Relaxed crystal structures

MnFe14Si (Cmmm), relaxed in r2SCAN:
{"group": "Cmmm", "cell": {"a": 5.75, "b": 8.072, "c": 8.079}, "sites": [["Mn", "2a", 0, 0, 0], ["Fe", "2c", 0.5, 0, 0.5], ["Fe", "2d", 0, 0, 0.5], ["Fe", "4e", 0.25, 0.25, 0], ["Fe", "4f", 0.25, 0.25, 0.5], ["Fe", "8n", 0, 0.2502, 0.2464], ["Fe", "8o", 0.2511, 0, 0.254], ["Si", "2b", 0.5, 0, 0]]}
